Relaxed structures: CaHfO3/Y0.5Bi0.5ScO3 on Y0.5Bi0.5ScO3(001)

Each layer is strained to the substrate's lattice, and an alloy is one ordered cell. In a superlattice, the layers' middles were held while the interfaces relaxed.

Bulk CaHfO3, strained in its (001) plane, started from a⁻a⁻c⁺ tilts (CaHfO3), relaxed in r2SCAN:
{"group": "Pnma", "cell": {"a": 5.636, "b": 7.978, "c": 5.636}, "sites": [["Ca", "4c", 0.045, 0.75, 0.4898], ["Hf", "4a", 0, 0, 0], ["O", "4c", 0.037, 0.25, 0.1025], ["O", "8d", 0.2001, 0.0543, 0.6998]]}

Bulk CaHfO3, strained in its (001) plane, started from a⁻a⁻c⁻ tilts (CaHfO3), relaxed in r2SCAN:
{"group": "C2/c", "cell": {"a": 9.833, "b": 5.636, "c": 5.636, "beta": 124.78}, "sites": [["Ca", "4e", 0, 0.2434, 0.75], ["Hf", "4d", 0.25, 0.25, 0.5], ["O", "4e", 0, 0.1654, 0.25], ["O", "8f", 0.2094, 0.4431, 0.7664]]}

Bulk Y0.5Bi0.5ScO3, strained in its (001) plane, started from a⁻a⁻c⁻ tilts (Y0.5Bi0.5ScO3), relaxed in r2SCAN:
{"group": "Pmma", "cell": {"a": 8.083, "b": 5.636, "c": 5.636}, "sites": [["Bi", "2f", 0.25, 0.5, 0.039], ["O", "2e", 0.25, 0, 0.8653], ["O", "2f", 0.25, 0.5, 0.6143], ["O", "8l", 0.0737, 0.2442, 0.2553], ["Sc", "2a", 0, 0, 0], ["Sc", "2d", 0, 0.5, 0.5], ["Y", "2e", 0.25, 0, 0.4726]]}

A superlattice of the two layers (6 Bi, 11 Ca, 11 Hf, 72 O, 13 Sc and 7 Y atoms), relaxed in r2SCAN:
120
Lattice="5.636 0 0 0 5.636 0 0 0 47.8244" pbc="T T T"
Hf 5.607 5.592 0.027
Sc 2.861 2.821 0.057
O 3.921 1.053 0.391
O 4.613 3.865 0.42
O 0.574 0.222 1.989
Ca 5.598 2.552 2.041
O 2.237 3.044 2.006
Ca 2.855 5.379 1.988
O 3.939 1.125 3.556
O 4.514 3.945 3.565
Hf 2.812 2.821 3.977
Hf 5.629 5.634 3.998
O 1.116 1.695 4.415
O 1.687 4.513 4.427
Ca 2.758 0.258 5.983
O 3.392 2.609 5.985
Ca 0.053 3.07 5.984
O 5.055 5.431 5.985
O 1.126 1.69 7.545
O 1.692 4.508 7.545
Hf 0 0 7.978
Hf 2.818 2.818 7.978
O 3.944 1.128 8.411
O 4.51 3.946 8.411
O 0.578 0.209 9.972
Ca 5.578 2.564 9.972
O 2.24 3.027 9.972
Ca 2.876 5.382 9.972
O 3.944 1.128 11.533
O 4.51 3.946 11.533
Hf 0 0 11.967
Hf 2.818 2.818 11.967
O 1.126 1.69 12.4
O 1.692 4.508 12.4
Ca 2.76 0.254 13.961
O 3.396 2.609 13.961
Ca 0.058 3.072 13.961
O 5.058 5.427 13.961
O 1.124 1.696 15.533
O 1.694 4.512 15.525
Hf 2.817 2.822 15.959
Hf 0.002 5.635 15.959
O 3.949 1.135 16.392
O 4.508 3.95 16.385
Ca 5.581 2.557 17.928
Ca 2.881 5.392 17.948
O 0.585 0.206 17.958
O 2.236 3.039 17.962
O 3.969 1.139 19.493
O 4.539 3.941 19.482
Hf 5.628 0 19.962
Hf 2.847 2.833 19.958
O 1.183 1.656 20.432
O 1.748 4.551 20.45
O 3.439 2.534 21.91
O 4.943 5.393 21.905
Ca 0.071 3.09 22.009
Y 2.744 0.309 22.068
O 1.158 1.642 23.397
O 1.725 4.527 23.443
Sc 0.017 0.016 23.928
Sc 2.787 2.804 23.898
O 3.815 0.995 24.309
O 4.522 3.911 24.414
O 0.699 0.135 25.916
Bi 5.57 2.633 25.886
O 2.164 3.117 25.911
Y 2.879 5.334 25.903
O 3.846 1.043 27.427
O 4.514 3.933 27.364
Sc 5.63 0.003 27.903
Sc 2.821 2.807 27.907
O 1.129 1.681 28.441
O 1.763 4.558 28.386
Y 2.751 0.287 29.895
O 3.472 2.51 29.898
Bi 0.088 3.037 29.895
O 4.923 5.458 29.898
O 1.124 1.694 31.368
O 1.774 4.576 31.423
Sc 0 0 31.895
Sc 2.818 2.818 31.895
O 3.862 1.06 32.367
O 4.512 3.942 32.422
O 0.71 0.172 33.886
Bi 5.556 2.599 33.886
O 2.164 3.122 33.886
Y 2.88 5.345 33.886
O 3.862 1.06 35.406
O 4.512 3.942 35.35
Sc 0 0 35.877
Sc 2.818 2.818 35.877
O 1.774 4.576 36.349
O 1.124 1.694 36.404
Y 2.756 0.291 37.868
O 3.472 2.514 37.868
Bi 0.08 3.037 37.868
O 4.926 5.464 37.868
O 1.127 1.693 39.333
O 1.776 4.574 39.386
Sc 2.819 2.818 39.861
Sc 0.005 5.635 39.857
O 3.871 1.064 40.339
O 4.513 3.944 40.39
O 0.72 0.169 41.849
Bi 5.553 2.594 41.847
O 2.169 3.118 41.851
Y 2.893 5.342 41.86
O 4.522 3.941 43.314
O 3.884 1.061 43.375
Sc 2.823 2.82 43.843
Sc 0.026 5.622 43.824
O 1.802 4.586 44.296
O 1.147 1.674 44.382
Y 2.754 0.309 45.825
O 3.473 2.516 45.829
O 4.955 5.481 45.84
Bi 0.068 2.987 45.861
O 1.153 1.641 47.301
O 1.756 4.56 47.341
